Relaxed structures from a DFT study of an ordered monolayer of C6H6O (R-OH → RO* + H*, R = phenyl, H* on a surface anion) on bare Cu2O(111)

They can include metastable forms, forms that only their symmetry keeps from distorting, and reference structures, such as a clean host or a free molecule. Many lattices were held, and may come from another functional. Learned potentials proposed many of the starting structures, and made any amorphous part.

A slab (18 C, 32 Cu, 18 H and 19 O atoms), relaxed in rev-vdW-DF2 with the first 24 atoms held:
87
Lattice="0 10.3618 0 -5.9824 0 0 0 0 36" pbc="T T F"
O -2.482 1.739 1
O -5.474 6.92 1
Cu -1.04 2.603 1.627
Cu -4.031 7.784 1.627
Cu -2.604 0.077 1.687
Cu -3.858 2.662 1.716
Cu -5.595 5.258 1.687
Cu -0.867 7.843 1.716
O -5.477 3.472 2.111
O -2.486 8.653 2.111
Cu -2.011 4.684 2.224
Cu -5.002 9.865 2.224
O -0.15 0.395 3.472
O -3.141 5.576 3.472
Cu -5.933 3.676 3.914
Cu -2.941 8.857 3.914
Cu -4.649 1.229 4.211
Cu -1.657 1.218 4.158
Cu -4.649 6.399 4.158
Cu -1.658 6.41 4.211
Cu -3.211 3.872 4.253
Cu -0.219 9.053 4.253
O -3.14 2.11 4.836
O -0.149 7.291 4.836
O -0.249 3.826 5.787
O -3.204 8.996 5.79
Cu -4.676 9.876 6.548
Cu -0.226 2.125 6.574
Cu -4.752 4.669 6.577
Cu -1.73 4.681 6.564
Cu -3.212 7.288 6.573
Cu -1.722 9.86 6.559
Cu -3.194 2.106 6.67
Cu -0.159 7.266 6.662
O -0.208 0.378 7.245
O -3.245 5.543 7.267
O -3.265 2.101 8.508
O -0.165 7.26 8.492
Cu -3.174 0.304 8.938
Cu -1.728 8.131 8.935
Cu -0.26 5.476 8.961
Cu -4.63 8.163 9.025
Cu -0.196 0.225 9.103
Cu -4.772 2.975 9.126
Cu -1.755 2.978 9.078
Cu -3.062 5.565 9.126
O -3.153 8.999 9.79
O -0.29 3.831 9.875
H -5.103 6.519 10.812
H -2.958 9.016 10.804
H -0.341 3.914 10.857
O -2.608 5.537 10.904
O -0.178 0.064 10.958
H -3.793 1.231 11.112
C -5.882 1.205 11.659
C -4.585 1.749 11.667
H -1.258 9.594 11.704
C -4.645 6.498 11.808
C -3.335 5.996 11.937
O -2.091 9.108 12.076
H -1.908 1.413 12.426
C -0.898 1.824 12.425
C -4.292 2.873 12.438
H -3.286 3.293 12.424
H -0.411 7.291 12.761
C -5.377 6.922 12.915
H -4.45 9.81 12.949
C -0.592 2.934 13.215
C -5.284 3.471 13.221
C -2.781 5.953 13.236
H -1.761 5.584 13.353
C -2.377 9.47 13.385
C -3.675 9.849 13.716
H -1.374 3.38 13.834
H -5.048 4.341 13.833
H -0.362 9.163 14.082
C -4.825 6.854 14.196
C -3.517 6.375 14.341
C -1.37 9.473 14.353
C -3.956 10.287 15.01
H -5.396 7.182 15.068
H -4.962 0.273 15.251
H -3.058 6.333 15.333
C -1.668 9.88 15.654
C -2.957 10.302 15.986
H -0.881 9.874 16.412
H -3.182 0.282 16.998

A slab (18 C, 32 Cu, 18 H and 19 O atoms), relaxed in rev-vdW-DF2 with the first 24 atoms held:
87
Lattice="0 10.3618 0 -5.9824 0 0 0 0 36" pbc="T T F"
O -2.482 1.739 1
O -5.474 6.92 1
Cu -1.04 2.603 1.627
Cu -4.031 7.784 1.627
Cu -2.604 0.077 1.687
Cu -3.858 2.662 1.716
Cu -5.595 5.258 1.687
Cu -0.867 7.843 1.716
O -5.477 3.472 2.111
O -2.486 8.653 2.111
Cu -2.011 4.684 2.224
Cu -5.002 9.865 2.224
O -0.15 0.395 3.472
O -3.141 5.576 3.472
Cu -5.933 3.676 3.914
Cu -2.941 8.857 3.914
Cu -4.649 1.229 4.211
Cu -1.657 1.218 4.158
Cu -4.649 6.399 4.158
Cu -1.658 6.41 4.211
Cu -3.211 3.872 4.253
Cu -0.219 9.053 4.253
O -3.14 2.11 4.836
O -0.149 7.291 4.836
O -0.3 3.756 5.75
O -3.179 9.077 5.772
Cu -4.816 4.63 6.531
Cu -1.762 4.699 6.471
Cu -3.258 7.354 6.52
Cu -4.67 9.903 6.534
Cu -1.67 9.903 6.568
Cu -0.153 2.108 6.651
Cu -2.992 2.196 6.684
Cu -0.385 7.138 6.667
O -3.304 5.568 7.11
O -0.149 0.363 7.341
O -2.818 2.34 8.516
O -0.556 6.961 8.489
Cu -4.626 3.159 8.625
Cu -0.268 5.011 8.639
Cu -3.088 0.486 8.718
Cu -5.017 8.002 8.793
Cu -3.697 5.605 8.935
Cu -2.046 8.052 8.883
Cu -0.515 10.234 9.162
Cu -1.1 2.475 9.251
O -3.601 9.122 9.401
O -5.43 1.975 10.075
H -3.615 9.191 10.385
O -1.081 4.525 10.468
O -0.823 9.043 10.593
H -2.004 4.954 10.686
O -3.37 5.52 10.748
H -3.061 1.39 11.031
H -0.452 4.78 11.188
H -5.697 6.762 11.221
C -5.09 2.051 11.403
H -3.048 7.992 11.568
C -3.798 1.66 11.796
C -4.019 5.589 11.935
C -1.205 9.096 11.891
H -1.053 2.683 12.088
C -5.255 6.244 12.081
C -2.433 8.53 12.297
C -0.041 2.407 12.389
H -5.357 9.995 12.6
C -0.351 9.6 12.889
H -2.427 4.551 12.97
C -3.471 1.571 13.149
C -3.396 5.045 13.074
C -5.873 6.302 13.337
H -2.481 1.209 13.436
H -0.857 6.801 13.434
C -2.814 8.511 13.639
C -5.675 2.349 13.736
H -3.771 8.062 13.916
C -4.406 1.916 14.126
C -0.726 9.555 14.23
C -4.006 5.141 14.32
H -0.438 2.619 14.49
C -5.256 5.753 14.46
C -1.963 9.029 14.618
H -0.032 9.936 14.984
H -4.146 1.846 15.185
H -3.501 4.718 15.192
H -5.74 5.816 15.437
H -2.251 9.003 15.671

A slab (18 C, 32 Cu, 18 H and 19 O atoms), relaxed in rev-vdW-DF2 with the first 24 atoms held:
87
Lattice="0 10.3618 0 -5.9824 0 0 0 0 36" pbc="T T F"
O -2.482 1.739 1
O -5.474 6.92 1
Cu -1.04 2.603 1.627
Cu -4.031 7.784 1.627
Cu -2.604 0.077 1.687
Cu -3.858 2.662 1.716
Cu -5.595 5.258 1.687
Cu -0.867 7.843 1.716
O -5.477 3.472 2.111
O -2.486 8.653 2.111
Cu -2.011 4.684 2.224
Cu -5.002 9.865 2.224
O -0.15 0.395 3.472
O -3.141 5.576 3.472
Cu -5.933 3.676 3.914
Cu -2.941 8.857 3.914
Cu -4.649 1.229 4.211
Cu -1.657 1.218 4.158
Cu -4.649 6.399 4.158
Cu -1.658 6.41 4.211
Cu -3.211 3.872 4.253
Cu -0.219 9.053 4.253
O -3.14 2.11 4.836
O -0.149 7.291 4.836
O -0.27 3.953 5.75
O -3.2 8.891 5.772
Cu -0.187 2.198 6.413
Cu -4.648 9.827 6.503
Cu -1.734 9.862 6.458
Cu -4.744 4.729 6.56
Cu -1.788 4.754 6.574
Cu -3.089 2.01 6.685
Cu -3.296 7.243 6.7
Cu -0.404 7.423 6.669
O -0.189 0.422 7.029
O -3.297 5.511 7.448
O -2.995 1.903 8.525
O -0.646 7.608 8.492
Cu -1.421 2.911 8.638
Cu -0.292 5.762 8.649
Cu -4.826 8.409 8.64
Cu -3.232 10.286 8.593
Cu -5.788 0.508 8.853
Cu -4.472 2.972 8.89
Cu -2.364 7.783 9.232
O -5.962 4.007 9.338
Cu -2.833 5.117 9.289
O -3.996 7.286 10.107
H -0.551 4.131 10.227
O -2.411 9.854 10.421
H -1.5 10.317 10.628
O -0.155 0.543 10.658
O -1.858 4.498 10.815
H -3.77 1.73 11.069
H -0.389 6.773 11.086
H -3.045 10.096 11.14
C -4.344 7.45 11.429
C -5.494 0.67 11.844
C -5.642 7.101 11.835
C -4.237 1.289 11.957
H -2.385 8.07 12.086
C -2.034 4.333 12.152
H -4.094 4.973 12.197
H -0.016 3.581 12.418
C -3.405 7.838 12.397
C -3.245 4.629 12.791
C -0.954 3.85 12.915
H -1.132 10.094 12.929
C -0.152 0.207 13.007
C -3.619 1.399 13.207
C -5.975 7.1 13.191
H -2.639 1.872 13.278
H -0.988 6.77 13.497
C -3.758 7.867 13.743
C -5.039 7.49 14.15
C -5.523 0.356 14.248
C -3.351 4.502 14.176
C -1.074 3.721 14.298
C -4.257 0.936 14.358
H -3.011 8.163 14.485
H -4.299 4.752 14.656
H -0.226 3.336 14.87
C -2.268 4.062 14.941
H -0.06 10.359 15.141
H -5.306 7.49 15.209
H -3.773 1.041 15.331
H -2.36 3.966 16.025

A slab (32 Cu and 16 O atoms), relaxed in rev-vdW-DF2 with the first 24 atoms held:
48
Lattice="0 10.3618 0 -5.9824 0 0 0 0 36" pbc="T T F"
O -2.482 1.739 1
O -5.474 6.92 1
Cu -1.04 2.603 1.627
Cu -4.031 7.784 1.627
Cu -2.604 0.077 1.687
Cu -3.858 2.662 1.716
Cu -5.595 5.258 1.687
Cu -0.867 7.843 1.716
O -5.477 3.472 2.111
O -2.486 8.653 2.111
Cu -2.011 4.684 2.224
Cu -5.002 9.865 2.224
O -0.15 0.395 3.472
O -3.141 5.576 3.472
Cu -5.933 3.676 3.914
Cu -2.941 8.857 3.914
Cu -4.649 1.229 4.211
Cu -1.657 1.218 4.158
Cu -4.649 6.399 4.158
Cu -1.658 6.41 4.211
Cu -3.211 3.872 4.253
Cu -0.219 9.053 4.253
O -3.14 2.11 4.836
O -0.149 7.291 4.836
O -0.247 3.768 5.761
O -3.247 8.952 5.759
Cu -4.715 4.621 6.445
Cu -1.748 4.691 6.383
Cu -1.734 9.808 6.441
Cu -4.747 9.879 6.382
Cu -0.221 2.05 6.5
Cu -3.22 7.234 6.5
Cu -3.215 1.835 6.691
Cu -0.198 7.005 6.688
O -0.266 0.325 7.193
O -3.247 5.506 7.189
O -3.235 1.34 8.517
Cu -3.025 4.16 8.526
O -0.222 6.521 8.513
Cu -0.013 9.353 8.539
Cu -4.725 2.33 9.027
Cu -0.328 4.717 8.992
Cu -1.71 7.517 9.019
Cu -3.325 9.9 9.002
Cu -1.711 2.235 9.087
Cu -4.682 7.419 9.085
O -0.242 3.063 9.754
O -3.209 8.243 9.752

A slab (6 C, 16 Cu, 6 H and 9 O atoms), relaxed in rev-vdW-DF2 with the first 12 atoms held:
37
Lattice="2.9912 -5.1809 0 2.9912 5.1809 0 0 0 36" pbc="T T F"
O 3.5 1.739 1
Cu 1.951 -2.578 1.627
Cu 3.378 0.077 1.687
Cu 2.124 2.662 1.716
O 3.496 -1.709 2.111
Cu 0.98 -0.497 2.224
O 2.842 -4.786 3.472
Cu 3.041 -1.505 3.914
Cu 1.334 1.229 4.211
Cu 4.325 1.218 4.158
Cu 2.772 3.872 4.253
O 2.842 2.11 4.836
O 2.783 -1.357 5.788
Cu 1.308 -0.49 6.55
Cu 4.265 -0.501 6.548
Cu 2.792 -3.057 6.575
Cu 2.836 2.086 6.671
O 2.78 -4.809 7.233
O 2.883 2.094 8.51
Cu 1.449 -2.206 8.982
Cu 2.834 0.324 9.021
Cu 2.969 -4.944 9.078
Cu 4.377 -2.213 9.119
O 2.893 -1.354 9.86
H 2.746 -1.359 10.84
O 0.327 0.061 10.874
H 3.93 1.175 11.226
C 3.049 -4.07 11.673
C 4.744 1.659 11.778
H 2.088 1.263 12.385
C 1.092 1.707 12.428
C 1.522 -2.362 12.52
H 3.52 3.269 12.519
C 3.843 -2.324 13.18
C 2.571 -1.739 13.209
H 4.661 -1.864 13.741
H 2.392 -0.825 13.776

A slab (6 C, 16 Cu, 6 H and 9 O atoms), relaxed in rev-vdW-DF2 with the first 12 atoms held:
37
Lattice="2.9912 -5.1809 0 2.9912 5.1809 0 0 0 36" pbc="T T F"
O 3.5 1.739 1
Cu 1.951 -2.578 1.627
Cu 3.378 0.077 1.687
Cu 2.124 2.662 1.716
O 3.496 -1.709 2.111
Cu 0.98 -0.497 2.224
O 2.842 -4.786 3.472
Cu 3.041 -1.505 3.914
Cu 1.334 1.229 4.211
Cu 4.325 1.218 4.158
Cu 2.772 3.872 4.253
O 2.842 2.11 4.836
O 2.762 -1.363 5.787
Cu 2.773 -3.071 6.553
Cu 1.289 -0.499 6.554
Cu 4.245 -0.511 6.556
Cu 2.795 2.092 6.67
O 5.757 0.366 7.231
O 2.743 2.079 8.509
Cu 4.207 -2.221 9.029
Cu 2.743 0.3 9.007
Cu 5.657 0.453 9.088
Cu 4.244 2.96 9.096
O 2.745 -1.386 9.853
H 2.76 -1.304 10.841
O 5.447 0.597 10.904
H 1.885 1.577 11.38
C 0.402 0.033 11.693
C 1.67 0.626 11.877
H 2.134 3.557 12.26
C 3.124 4.005 12.371
C 2.654 -0.01 12.641
H 3.647 0.441 12.706
C 1.111 -1.796 13.146
C 2.389 -1.235 13.266
H 3.872 2.446 13.653
H 3.161 -1.735 13.855

A slab (6 C, 16 Cu, 6 H and 9 O atoms), relaxed in rev-vdW-DF2 with the first 12 atoms held:
37
Lattice="2.9912 -5.1809 0 2.9912 5.1809 0 0 0 36" pbc="T T F"
O 3.5 1.739 1
Cu 1.951 -2.578 1.627
Cu 3.378 0.077 1.687
Cu 2.124 2.662 1.716
O 3.496 -1.709 2.111
Cu 0.98 -0.497 2.224
O 2.842 -4.786 3.472
Cu 3.041 -1.505 3.914
Cu 1.334 1.229 4.211
Cu 4.325 1.218 4.158
Cu 2.772 3.872 4.253
O 2.842 2.11 4.836
O 2.747 -1.356 5.783
Cu 2.75 -3.067 6.547
Cu 4.226 -0.492 6.55
Cu 1.276 -0.494 6.552
Cu 2.737 2.124 6.667
O 5.745 0.371 7.23
O 2.595 2.16 8.498
Cu 4.059 -2.144 9.017
Cu 2.599 0.379 8.986
Cu 5.499 0.521 9.069
Cu 4.089 3.037 9.118
O 2.602 -1.299 9.845
H 2.725 -1.199 10.828
O 4.983 0.931 10.785
H 0.581 -1 11.703
C 4.668 0.028 11.728
H 2.684 0.841 12.021
C 2.583 4.221 12.166
C 3.389 0.066 12.337
C 2.24 3.337 13.188
C 3.052 -0.836 13.355
H 2.974 2.599 13.521
C 3.968 -1.797 13.787
H 2.061 -0.776 13.813
H 3.703 -2.5 14.579

A slab (16 Cu and 8 O atoms), relaxed in rev-vdW-DF2 with the first 12 atoms held:
24
Lattice="2.9912 -5.1809 0 2.9912 5.1809 0 0 0 36" pbc="T T F"
O 3.5 1.739 1
Cu 1.951 -2.578 1.627
Cu 3.378 0.077 1.687
Cu 2.124 2.662 1.716
O 3.496 -1.709 2.111
Cu 0.98 -0.497 2.224
O 2.842 -4.786 3.472
Cu 3.041 -1.505 3.914
Cu 1.334 1.229 4.211
Cu 4.325 1.218 4.158
Cu 2.772 3.872 4.253
O 2.842 2.11 4.836
O 2.693 -1.323 5.749
Cu 2.739 -3.084 6.379
Cu 4.191 -0.448 6.438
Cu 1.22 -0.447 6.489
Cu 2.577 2.237 6.685
O 5.688 0.386 7.175
O 2.188 2.485 8.513
Cu 4.804 1.278 8.611
Cu 3.567 -1.888 9.006
Cu 2.314 0.699 9.018
Cu 3.724 3.363 9.085
O 2.186 -0.962 9.754
